Relaxed structures from a DFT study of an O vacancy in amorphous In2O3

They can include metastable forms and reference structures, such as a clean host or a free molecule. Learned potentials proposed many of the starting structures, and made any amorphous part.

A periodic cell (In72O107, charge +2), relaxed in r2SCAN:
179
Lattice="13.4364 0 0 0 13.4364 0 0 0 13.4364" pbc="T T T"
O 12.632 12.023 0.11
O 1.963 3.79 0.235
O 11.103 4.061 0.217
O 2.738 11.489 0.175
O 12.39 1.708 0.382
O 8.423 2.127 0.383
In 7.33 9.663 0.351
O 6.406 7.628 0.456
In 2.261 9.168 0.478
In 6.843 3.525 0.638
O 11.081 7.03 0.591
O 0.199 9.428 0.659
O 1.842 7.092 0.819
In 13.288 3.807 0.991
O 8.061 5.308 1.107
O 9.349 13.014 1.081
O 5.565 10.663 1.228
O 10.756 10.443 1.346
In 13.169 7.206 1.41
In 2.657 13.125 1.466
O 6.659 0.471 1.691
In 3.727 3.892 1.712
In 10.338 5.329 1.662
In 10.065 8.524 1.816
O 4.526 5.845 1.981
In 12.774 10.816 2.018
O 8.079 10.376 2.179
In 8.675 1.211 2.349
O 3.262 1.786 2.264
O 5.758 3.258 2.349
In 6.551 6.5 2.276
In 12.405 0.921 2.413
O 3.002 8.905 2.442
O 0.978 0.136 2.517
O 12.581 5.402 2.454
In 6.645 12.045 2.592
O 0.017 2.765 2.817
O 11.947 8.498 2.791
O 10.591 1.91 2.859
O 2.09 4.657 2.9
In 2.8 6.626 2.924
In 9.834 11.665 2.886
O 8.626 7.531 2.959
In 4.775 9.708 2.99
O 4.29 12.731 2.955
O 11.813 12.44 3.064
In 5.19 1.373 3.152
O 0.915 7.573 3.462
O 9.922 4.904 3.554
In 1.703 1.784 3.711
O 5.837 8.052 3.656
O 0.599 10.989 3.709
O 8.4 12.919 3.669
O 7.962 2.275 4.034
In 7.736 9.217 4.05
In 0.278 4.543 4.06
O 6.89 5.628 4.197
In 1.725 9.371 4.176
O 9.704 10.015 4.231
O 6.201 10.794 4.19
In 10.183 3.11 4.56
In 12.438 7.62 4.589
In 8.93 6.25 4.834
O 3.603 10.184 4.818
O 5.964 0.252 4.933
O 4.713 2.711 4.901
O 0.254 0.896 5.011
In 6.734 3.697 5.009
In 4.562 12.054 5.048
O 3.404 6.244 5.105
In 13.191 12.36 5.086
O 1.651 3.257 5.32
In 8 0.58 5.421
In 5.529 6.755 5.445
O 12.1 3.682 5.574
O 0.067 6.039 5.552
O 7.832 7.945 5.737
O 10.774 6.883 5.763
O 12.753 9.344 5.79
In 10.909 10.254 5.835
O 11.212 12.277 5.762
O 8.779 4.322 5.882
In 3.47 4.207 6.045
O 9.786 1.624 6.067
O 1.915 8.708 6.184
O 3.466 13.354 6.311
In 0.029 2.291 6.516
O 5.551 4.847 6.478
In 5.027 1.305 6.578
In 1.582 6.75 6.848
In 3.901 9.388 6.85
O 6.926 2.329 6.895
In 11.811 5.409 6.863
O 5.111 11.151 7.013
O 8.396 12.687 6.955
O 5.09 7.77 7.21
O 0.265 11.952 7.18
In 10.47 0.001 7.314
In 0.655 9.931 7.448
In 8.988 2.997 7.512
In 8.539 8.593 7.591
O 10.011 9.943 7.607
O 4.073 2.76 7.748
O 12.215 1.207 7.826
O 2.574 5.234 7.85
In 6.886 11.726 8.005
O 13.248 6.149 8.247
O 2.659 10.459 8.245
In 3.551 12.344 8.182
O 0.97 2.828 8.301
In 5.918 3.821 8.306
O 10.616 4.36 8.316
O 8.083 6.757 8.334
O 5.434 13.355 8.593
O 1.957 7.949 8.734
O 7.009 9.566 8.704
O 9.7 1.458 8.891
O 12.808 9.439 8.99
In 13.298 13.134 8.98
O 2.025 0.069 9.101
O 7.957 4.011 9.086
In 6.186 7.432 9.075
In 2.73 2.086 9.192
O 11.083 12.357 9.166
In 0.799 4.566 9.377
O 5.2 5.442 9.462
In 9.294 5.592 9.474
In 10.988 10.28 9.456
In 11.523 2.505 9.63
In 3.285 6.377 9.56
O 7.972 11.974 9.775
In 0.169 7.697 9.906
O 4.412 8.134 10.025
O 5.885 2.689 10.206
O 9.461 8.982 10.159
In 2.88 9.544 10.235
In 9.443 13.344 10.293
O 12.924 1.183 10.492
O 12.573 4.075 10.515
In 5.709 0.555 10.585
O 3.758 11.442 10.644
O 2.756 3.63 10.658
O 1.465 6.102 10.656
In 7.783 10.115 10.692
O 3.674 1.063 10.932
In 7.968 2.949 10.911
O 0.42 12.113 10.962
O 6.918 7.249 11.068
O 12.038 7.202 11.117
O 10.037 3.021 11.194
O 7.772 0.89 11.288
In 4.993 4.317 11.344
O 1.163 9.083 11.333
In 2.371 12.841 11.253
O 9.655 6.038 11.461
O 11.298 10.242 11.69
In 11.675 5.278 11.941
In 10.455 8.215 11.888
O 10.614 0.159 12.037
O 3.94 6.04 11.954
O 6.211 9.802 11.978
O 7.032 4.415 12.147
In 5.159 7.799 12.118
In 13.322 10.461 12.172
In 13.015 0.307 12.351
In 2.852 2.369 12.427
O 5.686 12.933 12.412
O 3.673 9.191 12.476
O 8.422 11.301 12.559
In 1.958 5.715 12.672
In 7.916 6.417 12.703
In 4.667 11.119 12.682
O 1.759 0.627 12.919
In 10.418 2.134 13.061
In 10.446 11.725 13.121
O 4.68 3.225 13.184
O 13.352 5.53 13.197
In 7.608 13.301 13.181
O 8.941 8.371 13.294

A periodic cell (In72O107, charge +2), relaxed in HSE06:
179
Lattice="13.4364 0 0 0 13.4364 0 0 0 13.4364" pbc="T T T"
O 12.62 12.048 0.097
O 1.939 3.793 0.21
O 11.098 4.061 0.21
O 2.779 11.466 0.289
O 12.378 1.707 0.37
O 8.452 2.128 0.416
In 7.336 9.649 0.354
O 6.417 7.627 0.457
In 2.274 9.196 0.535
In 6.899 3.533 0.65
O 11.088 7.005 0.608
O 0.225 9.489 0.675
O 1.817 7.12 0.818
In 13.295 3.812 0.991
O 8.059 5.324 1.101
O 9.341 12.994 1.081
O 5.584 10.646 1.244
In 13.178 7.193 1.439
O 10.786 10.44 1.361
In 2.674 13.133 1.494
O 6.681 0.439 1.689
In 3.725 3.881 1.665
In 10.358 5.321 1.665
In 10.1 8.515 1.805
O 4.532 5.829 1.928
In 12.804 10.875 2.011
O 8.098 10.362 2.174
O 3.261 1.78 2.279
O 5.737 3.223 2.271
In 6.538 6.49 2.268
In 12.405 0.923 2.391
In 8.688 1.187 2.355
O 0.973 0.137 2.501
O 12.605 5.378 2.454
O 3.032 8.88 2.475
In 6.671 12.025 2.588
O 0.019 2.757 2.81
O 11.958 8.437 2.796
O 10.595 1.876 2.887
O 2.097 4.661 2.858
In 2.834 6.611 2.923
In 9.849 11.654 2.886
O 8.678 7.532 2.961
In 4.799 9.693 3.004
O 4.308 12.752 2.971
In 5.206 1.372 3.137
O 11.818 12.454 3.059
O 9.916 4.866 3.532
O 0.944 7.561 3.487
O 5.886 8.053 3.639
In 1.697 1.783 3.702
O 8.417 12.904 3.669
O 0.575 10.959 3.751
O 7.947 2.26 4.026
In 7.773 9.204 4.033
In 0.313 4.545 4.05
O 6.914 5.619 4.182
In 1.741 9.356 4.195
O 6.218 10.785 4.18
O 9.713 10.041 4.255
In 10.189 3.095 4.56
In 12.456 7.608 4.602
In 8.956 6.237 4.801
O 3.613 10.188 4.824
O 5.971 0.265 4.929
O 4.748 2.743 4.874
In 6.762 3.703 5.029
O 3.532 6.221 4.997
In 4.593 12.053 5.039
O 0.334 0.872 5.052
In 13.214 12.358 5.12
O 1.672 3.272 5.291
In 8 0.568 5.408
In 5.579 6.758 5.442
O 12.104 3.665 5.572
O 0.074 6.022 5.56
O 10.797 6.824 5.73
O 7.859 7.934 5.721
O 12.745 9.302 5.831
O 11.249 12.256 5.798
O 8.787 4.308 5.869
In 10.923 10.242 5.852
In 3.49 4.266 6.003
O 9.768 1.62 6.067
O 1.93 8.688 6.205
O 3.502 13.361 6.296
In 5.013 1.349 6.523
In 0.034 2.297 6.504
O 5.579 4.854 6.485
In 3.922 9.393 6.844
O 6.91 2.336 6.906
In 11.811 5.379 6.858
In 1.476 6.768 6.937
O 5.125 11.163 6.996
O 8.386 12.699 6.956
O 5.14 7.802 7.193
O 0.287 11.924 7.201
In 10.465 0.006 7.307
In 8.971 2.993 7.505
In 0.67 9.913 7.477
In 8.477 8.615 7.581
O 10.011 9.885 7.601
O 4.066 2.768 7.724
O 12.217 1.201 7.811
O 2.615 5.3 7.793
In 6.875 11.76 8.019
In 3.553 12.354 8.143
O 0.953 2.878 8.264
In 5.894 3.823 8.308
O 10.588 4.365 8.303
O 13.23 6.106 8.273
O 2.698 10.457 8.255
O 8.066 6.803 8.392
O 5.416 13.316 8.647
O 6.992 9.594 8.724
O 1.899 7.967 8.755
O 9.7 1.459 8.882
O 12.782 9.43 8.984
In 13.278 13.134 8.97
O 2.018 0.076 9.061
In 2.701 2.098 9.134
O 7.944 4.005 9.079
In 6.159 7.438 9.101
O 11.068 12.356 9.152
In 10.972 10.287 9.441
In 0.767 4.534 9.459
O 5.166 5.432 9.471
In 9.275 5.582 9.46
In 11.495 2.502 9.633
In 3.256 6.371 9.554
O 7.993 11.993 9.766
In 0.148 7.716 9.943
O 4.372 8.12 10.029
O 5.87 2.71 10.216
O 9.437 9.044 10.189
In 2.874 9.553 10.255
In 9.441 13.363 10.295
O 12.887 1.177 10.481
O 12.505 4.084 10.528
In 5.68 0.575 10.607
O 2.588 3.607 10.599
O 1.453 6.119 10.666
In 7.762 10.169 10.702
O 3.712 11.432 10.721
O 3.653 1.099 10.885
In 7.95 2.939 10.896
O 0.417 12.134 10.959
O 6.843 7.179 11.097
O 12.021 7.221 11.141
O 10.003 2.982 11.189
In 2.358 12.884 11.191
O 7.748 0.894 11.297
O 1.144 9.123 11.315
In 5.04 4.359 11.369
O 9.64 6.045 11.437
O 11.307 10.253 11.695
In 10.437 8.247 11.863
O 10.587 0.151 12.04
In 11.661 5.31 11.967
O 3.919 6.031 11.959
O 6.209 9.797 11.99
In 5.133 7.796 12.144
O 7.051 4.389 12.167
In 13.321 10.485 12.179
In 13.02 0.318 12.341
In 2.808 2.396 12.368
O 5.686 12.918 12.407
O 3.661 9.182 12.511
O 8.417 11.299 12.572
In 1.945 5.737 12.687
In 7.923 6.428 12.705
In 4.655 11.116 12.711
O 1.765 0.626 12.877
In 10.415 2.136 13.048
O 4.623 3.231 13.127
In 10.443 11.722 13.128
O 13.348 5.529 13.201
In 7.605 13.286 13.178
O 8.956 8.367 13.292

A periodic cell (In72O107, charge +2), relaxed in r2SCAN:
179
Lattice="13.4364 0 0 0 13.4364 0 0 0 13.4364" pbc="T T T"
O 12.614 12.027 0.115
O 1.964 3.764 0.189
O 2.726 11.506 0.168
O 11.118 4.061 0.299
O 12.385 1.69 0.385
O 8.407 2.134 0.397
In 7.319 9.672 0.356
O 6.395 7.644 0.462
In 2.262 9.207 0.489
O 11.082 7.04 0.632
In 6.849 3.549 0.652
O 0.195 9.437 0.656
O 1.843 7.128 0.818
In 13.331 3.658 0.888
O 8.039 5.33 1.111
O 9.329 13.031 1.084
O 5.545 10.673 1.229
O 10.711 10.467 1.33
In 13.177 7.247 1.435
In 2.637 13.139 1.464
O 6.636 0.471 1.699
In 3.72 3.896 1.698
In 10.372 5.365 1.744
In 10.066 8.549 1.832
O 4.512 5.846 1.952
In 12.735 10.761 2.059
O 8.055 10.376 2.19
O 3.244 1.813 2.264
O 5.741 3.259 2.343
In 6.54 6.497 2.276
In 8.643 1.213 2.363
O 0.958 0.209 2.489
In 12.376 0.913 2.453
O 2.984 8.925 2.453
In 6.621 12.045 2.601
O 13.381 2.842 2.794
O 2.026 4.684 2.828
O 12.396 5.74 2.803
O 11.978 8.654 2.79
O 10.568 1.879 2.884
In 2.808 6.638 2.925
In 9.812 11.669 2.894
O 8.652 7.523 2.973
In 4.758 9.708 3
O 4.257 12.749 2.96
O 11.799 12.42 3.073
In 5.169 1.381 3.161
O 9.74 4.803 3.53
O 0.935 7.579 3.468
O 5.838 8.054 3.646
In 1.666 1.835 3.69
O 0.625 11.033 3.71
O 8.375 12.914 3.677
O 7.924 2.254 4.057
In 0.261 4.583 4.058
In 7.726 9.21 4.053
O 6.87 5.623 4.2
In 1.684 9.374 4.213
O 9.688 10.011 4.229
O 6.177 10.794 4.198
In 12.41 7.498 4.481
In 10.161 3.087 4.585
In 8.907 6.227 4.843
O 3.58 10.181 4.832
O 5.934 0.245 4.941
O 4.699 2.718 4.906
O 0.163 0.934 4.952
In 6.725 3.696 5.03
O 3.445 6.214 5.053
In 4.528 12.053 5.052
In 13.176 12.372 5.091
O 1.629 3.271 5.303
In 7.971 0.567 5.436
In 5.529 6.755 5.449
O 12.064 3.69 5.576
O 0.073 6.024 5.607
O 10.76 6.847 5.736
O 7.813 7.934 5.741
O 12.787 9.254 5.746
In 10.953 10.176 5.799
O 11.207 12.218 5.776
O 8.756 4.31 5.92
O 9.765 1.603 6.082
In 3.46 4.229 6.051
O 1.931 8.681 6.213
O 3.439 13.354 6.323
In 13.425 2.302 6.504
O 5.548 4.847 6.497
In 5.002 1.305 6.58
O 6.905 2.315 6.917
In 11.801 5.41 6.883
In 1.516 6.758 6.928
In 3.898 9.382 6.857
O 5.094 11.152 7.018
O 8.382 12.683 6.969
O 5.091 7.767 7.215
O 0.263 11.941 7.171
In 10.46 13.409 7.307
In 0.64 9.916 7.437
In 8.975 2.978 7.534
In 8.531 8.591 7.59
O 10.03 9.912 7.576
O 4.049 2.765 7.744
O 12.2 1.187 7.81
O 2.568 5.247 7.861
In 6.869 11.722 8.01
In 3.537 12.336 8.19
O 0.92 2.854 8.291
In 5.903 3.812 8.315
O 10.622 4.342 8.348
O 13.211 6.136 8.315
O 2.644 10.449 8.252
O 8.085 6.758 8.352
O 5.422 13.351 8.593
O 7.003 9.566 8.706
O 1.937 7.938 8.779
O 9.701 1.464 8.914
O 12.789 9.417 8.976
In 13.279 13.136 8.973
O 1.999 0.067 9.091
O 7.948 4.007 9.101
In 6.178 7.426 9.079
In 2.687 2.084 9.161
O 11.071 12.355 9.166
In 0.778 4.55 9.447
In 10.976 10.28 9.434
O 5.191 5.438 9.473
In 9.286 5.582 9.494
In 3.268 6.363 9.594
In 11.506 2.528 9.662
O 7.968 11.972 9.774
In 0.153 7.708 9.949
O 4.404 8.127 10.031
O 5.874 2.692 10.219
O 9.454 8.982 10.15
In 2.874 9.544 10.239
In 9.435 13.342 10.299
O 12.912 1.195 10.485
In 5.699 0.556 10.58
O 2.695 3.626 10.621
O 12.563 4.079 10.619
O 3.749 11.45 10.638
O 1.439 6.106 10.709
In 7.776 10.118 10.694
O 3.66 1.059 10.897
In 7.959 2.941 10.923
O 0.4 12.119 10.956
O 6.907 7.24 11.077
O 10.022 3.044 11.23
In 2.353 12.841 11.247
O 7.761 0.886 11.293
O 12.095 7.242 11.264
O 1.154 9.115 11.335
In 5.017 4.34 11.356
O 9.671 6.066 11.47
O 11.279 10.267 11.674
In 10.443 8.246 11.888
O 10.608 0.181 12.04
In 11.668 5.315 12.031
O 3.926 6.04 11.957
O 6.203 9.808 11.978
In 5.151 7.807 12.124
O 7.042 4.422 12.153
In 13.3 10.472 12.184
In 12.995 0.294 12.336
In 2.871 2.362 12.382
O 5.665 12.948 12.414
O 3.664 9.202 12.474
O 8.406 11.312 12.56
In 1.947 5.731 12.712
In 7.92 6.434 12.717
In 4.659 11.129 12.68
O 1.749 0.641 12.905
In 10.399 2.147 13.089
In 10.432 11.747 13.121
O 4.674 3.232 13.171
In 7.587 13.306 13.19
O 8.938 8.382 13.301
O 13.343 5.508 13.353

A periodic cell (In72O107, charge +2), relaxed in HSE06:
179
Lattice="13.4364 0 0 0 13.4364 0 0 0 13.4364" pbc="T T T"
O 12.6 12.043 0.098
O 1.942 3.764 0.163
O 11.116 4.061 0.293
O 2.767 11.479 0.286
O 12.378 1.69 0.371
O 8.444 2.136 0.437
In 7.325 9.657 0.357
O 6.4 7.651 0.469
In 2.277 9.233 0.543
In 6.912 3.554 0.675
O 11.101 7.019 0.659
O 0.22 9.48 0.667
O 1.825 7.15 0.812
In 13.339 3.648 0.877
O 8.014 5.351 1.115
O 9.32 13.007 1.083
O 5.567 10.66 1.243
O 10.727 10.458 1.332
In 13.194 7.247 1.457
In 2.65 13.144 1.493
O 6.658 0.439 1.696
In 3.719 3.881 1.653
In 10.44 5.355 1.77
In 10.097 8.537 1.818
O 4.512 5.827 1.909
In 12.74 10.754 2.079
O 8.072 10.358 2.184
O 3.242 1.812 2.277
O 5.722 3.223 2.272
In 6.516 6.483 2.269
In 12.379 0.901 2.428
In 8.661 1.187 2.37
O 0.957 0.222 2.476
O 3.022 8.896 2.48
In 6.65 12.026 2.596
O 13.379 2.843 2.783
O 2.033 4.689 2.794
O 12.426 5.737 2.814
O 12.001 8.64 2.79
O 10.579 1.835 2.919
In 2.833 6.623 2.919
In 9.825 11.657 2.889
O 8.717 7.526 2.986
In 4.79 9.691 3.008
O 4.269 12.773 2.976
In 5.183 1.379 3.147
O 11.807 12.414 3.062
O 9.746 4.766 3.51
O 0.962 7.579 3.485
O 5.888 8.052 3.633
In 1.658 1.842 3.679
O 8.392 12.9 3.677
O 0.609 11.001 3.754
O 7.914 2.24 4.048
In 0.294 4.589 4.049
In 7.765 9.195 4.04
O 6.891 5.615 4.19
In 1.716 9.363 4.229
O 6.195 10.787 4.185
O 9.694 10.041 4.254
In 12.434 7.502 4.494
In 10.17 3.07 4.586
In 8.932 6.212 4.811
O 3.601 10.18 4.836
O 5.943 0.256 4.939
O 4.733 2.744 4.884
O 0.234 0.911 4.986
In 6.75 3.699 5.047
O 3.552 6.198 4.967
In 4.559 12.052 5.041
In 13.198 12.367 5.122
O 1.647 3.287 5.273
In 7.972 0.555 5.421
In 5.577 6.757 5.452
O 12.064 3.676 5.577
O 0.082 6.015 5.61
O 10.784 6.794 5.698
O 7.839 7.922 5.73
O 12.77 9.225 5.786
In 10.957 10.172 5.82
O 11.242 12.204 5.809
O 8.766 4.297 5.905
In 3.479 4.277 6.016
O 9.745 1.601 6.085
O 1.941 8.673 6.232
O 3.472 13.359 6.304
In 4.992 1.343 6.532
In 13.423 2.304 6.491
O 5.571 4.852 6.503
O 6.89 2.325 6.929
In 11.802 5.387 6.874
In 3.917 9.388 6.856
In 1.44 6.773 6.989
O 5.105 11.163 7.003
O 8.373 12.693 6.967
O 5.141 7.801 7.201
O 0.281 11.916 7.191
In 10.455 13.415 7.3
In 8.957 2.978 7.527
In 0.65 9.901 7.46
In 8.466 8.613 7.585
O 10.025 9.855 7.576
O 4.039 2.771 7.72
O 12.201 1.175 7.793
O 2.613 5.309 7.804
In 6.856 11.757 8.02
In 3.534 12.348 8.149
O 0.896 2.904 8.249
In 5.878 3.813 8.319
O 10.596 4.353 8.337
O 13.195 6.104 8.33
O 2.679 10.45 8.261
O 8.067 6.804 8.415
O 5.402 13.319 8.639
O 6.985 9.596 8.727
O 1.89 7.95 8.796
O 9.699 1.469 8.906
O 1.99 0.079 9.048
O 12.764 9.406 8.968
In 13.258 13.137 8.963
In 2.651 2.101 9.102
O 7.936 4.005 9.095
In 6.15 7.429 9.111
O 11.05 12.353 9.153
In 10.962 10.286 9.42
In 0.727 4.525 9.51
O 5.155 5.426 9.482
In 9.269 5.574 9.484
In 3.236 6.354 9.589
In 11.474 2.528 9.67
O 7.975 12.003 9.766
In 0.135 7.724 9.977
O 4.365 8.112 10.038
O 5.862 2.715 10.229
O 9.424 9.047 10.178
In 2.867 9.552 10.256
In 9.431 13.362 10.299
O 12.87 1.19 10.475
In 5.673 0.577 10.597
O 2.519 3.592 10.571
O 12.491 4.09 10.634
O 1.422 6.116 10.717
In 7.754 10.181 10.702
O 3.703 11.44 10.711
O 3.642 1.094 10.847
In 7.944 2.931 10.906
O 0.398 12.139 10.947
O 6.825 7.152 11.114
O 9.989 3.009 11.227
In 2.341 12.885 11.18
O 7.74 0.891 11.305
O 12.071 7.258 11.274
O 1.133 9.151 11.315
In 5.082 4.391 11.388
O 9.656 6.074 11.452
O 11.29 10.274 11.674
In 10.423 8.277 11.857
O 10.58 0.176 12.042
O 3.904 6.03 11.961
O 6.203 9.8 11.988
In 11.654 5.347 12.057
O 7.073 4.388 12.179
In 5.123 7.804 12.153
In 13.301 10.495 12.191
In 13 0.298 12.326
In 2.834 2.387 12.323
O 5.668 12.93 12.403
O 3.653 9.196 12.507
O 8.405 11.309 12.569
In 1.933 5.746 12.722
In 7.925 6.442 12.727
In 4.647 11.126 12.707
O 1.757 0.636 12.861
In 10.399 2.15 13.075
O 4.619 3.243 13.115
In 10.433 11.744 13.124
In 7.584 13.289 13.187
O 8.953 8.37 13.298
O 13.338 5.502 13.363

A periodic cell (In72O107, charge +2), relaxed in r2SCAN:
179
Lattice="13.4364 0 0 0 13.4364 0 0 0 13.4364" pbc="T T T"
O 11.318 4.153 0.076
O 12.662 12.045 0.094
In 2.192 8.949 0.328
In 7.353 9.684 0.377
O 12.359 1.658 0.469
O 8.618 2.203 0.508
O 6.381 7.638 0.454
O 1.512 6.982 0.639
O 11.167 7.155 0.648
In 7.113 3.596 0.748
O 0.254 9.528 0.798
In 13.232 3.67 1.011
O 9.399 12.997 1.114
O 8.184 5.381 1.164
O 5.573 10.677 1.219
In 2.771 13.289 1.406
O 10.875 10.464 1.457
In 10.469 5.372 1.565
In 13.109 7.379 1.633
O 6.735 0.471 1.656
In 3.782 3.898 1.7
O 4.48 5.888 1.943
In 10.023 8.594 1.903
In 12.914 11.1 2.006
O 5.759 3.265 2.189
O 8.11 10.376 2.202
O 3.307 1.824 2.304
O 12.679 5.337 2.257
In 6.478 6.549 2.289
O 2.963 8.804 2.34
In 8.746 1.175 2.404
O 1.038 0.043 2.488
In 12.44 0.946 2.558
In 6.641 12.052 2.592
O 0.104 2.722 2.836
O 2.071 4.645 2.753
O 10.612 1.932 2.947
O 8.518 7.568 2.925
In 4.72 9.698 2.924
O 4.381 12.813 2.944
In 2.822 6.573 3.034
O 11.79 8.338 2.997
In 9.862 11.646 2.951
O 11.806 12.504 3.14
In 5.343 1.432 3.196
O 10.02 4.885 3.446
O 0.892 7.511 3.482
O 5.753 8.054 3.678
O 8.401 12.889 3.695
In 1.761 1.724 3.766
O 0.461 10.923 3.844
O 7.697 2.17 3.967
In 0.267 4.549 4.055
O 6.825 5.558 4.126
In 7.678 9.232 4.1
In 1.691 9.349 4.083
O 6.144 10.776 4.159
O 9.65 10.007 4.308
In 10.308 3.16 4.62
In 8.874 6.174 4.601
O 3.516 10.245 4.693
In 12.342 7.658 4.807
O 4.766 2.718 4.904
O 5.974 0.228 5.028
O 0.22 0.872 4.974
In 4.531 12.099 5.032
In 6.766 3.691 5.103
O 3.394 6.215 5.104
In 13.149 12.342 5.216
O 1.684 3.266 5.28
In 8.009 0.568 5.439
O 12.194 3.684 5.398
In 5.612 6.781 5.51
O 13.385 6.044 5.609
O 7.78 7.803 5.648
O 8.809 4.314 5.807
O 10.582 6.874 5.79
O 11.141 12.312 5.782
In 3.495 4.185 6.045
O 12.528 9.313 6.042
In 10.725 10.349 5.997
O 9.746 1.633 6.053
O 1.804 8.71 6.115
O 3.448 13.394 6.332
In 13.374 2.314 6.479
O 5.551 4.884 6.49
In 5.068 1.302 6.643
In 3.766 9.478 6.721
In 1.54 6.741 6.811
O 6.964 2.405 6.978
O 5.057 11.167 6.966
O 8.407 12.65 6.958
In 11.623 5.556 7.22
O 4.858 7.831 7.155
O 0.214 11.842 7.229
In 9.183 7.821 7.27
In 10.429 0.021 7.365
In 0.582 9.826 7.535
In 9.061 3.065 7.554
O 4.109 2.791 7.746
O 9.793 9.746 7.683
O 12.279 1.023 7.769
O 2.575 5.252 7.793
O 11.015 3.743 7.982
In 6.883 11.731 8.017
O 7.565 6.803 8.118
O 0.962 2.776 8.22
O 2.597 10.469 8.21
In 3.57 12.327 8.21
In 5.973 3.91 8.339
O 13.335 6.148 8.309
O 10.338 6.621 8.57
O 5.444 13.395 8.572
O 1.89 8.005 8.738
O 9.71 1.436 8.94
In 6.095 7.934 8.896
O 6.845 9.838 8.905
In 13.32 13.011 9.003
O 2.028 0.014 9.12
In 2.731 2.002 9.094
O 8.07 4.173 9.121
O 12.797 9.412 9.184
O 11.029 12.229 9.185
In 0.919 4.518 9.329
In 3.337 6.413 9.426
In 11.662 2.424 9.481
O 5.141 5.392 9.54
In 10.881 10.133 9.474
In 8.65 6.176 9.739
O 7.9 12.139 9.852
In 0.123 7.604 9.977
O 4.371 8.164 10.048
O 5.98 2.719 10.22
In 2.813 9.57 10.194
In 9.486 13.345 10.341
O 9.429 8.909 10.388
O 12.921 1.095 10.461
O 2.659 3.622 10.475
O 12.729 3.968 10.486
In 5.778 0.6 10.574
O 1.563 6.121 10.624
O 3.776 11.415 10.574
In 7.838 10.236 10.718
O 3.695 1.086 10.917
In 8.062 3.032 10.886
O 7.01 7.135 10.976
O 0.492 12.072 10.99
O 10.158 3.12 11.21
O 7.871 1.007 11.394
In 5.026 4.314 11.377
O 12.21 6.988 11.427
In 2.443 12.839 11.35
In 11.384 5.028 11.546
O 1.221 9.024 11.482
O 9.582 6.093 11.618
O 11.322 10.171 11.789
O 4.049 6.076 12.044
In 5.221 7.821 12.046
In 10.575 8.128 12.048
O 6.273 9.753 11.992
O 10.661 0.143 12.076
In 2.601 2.465 12.242
O 7.036 4.385 12.245
In 13.332 10.454 12.178
In 13.018 0.315 12.348
O 5.786 12.912 12.342
O 3.74 9.214 12.545
In 2.089 5.74 12.568
In 4.736 11.124 12.623
O 8.457 11.313 12.6
In 7.895 6.505 12.82
O 1.646 0.76 12.886
In 10.49 2.122 13.042
O 4.262 3.354 13.121
O 1.418 3.922 13.246
In 10.478 11.69 13.182
In 7.664 13.305 13.193
O 8.967 8.396 13.399
O 2.881 11.832 13.378
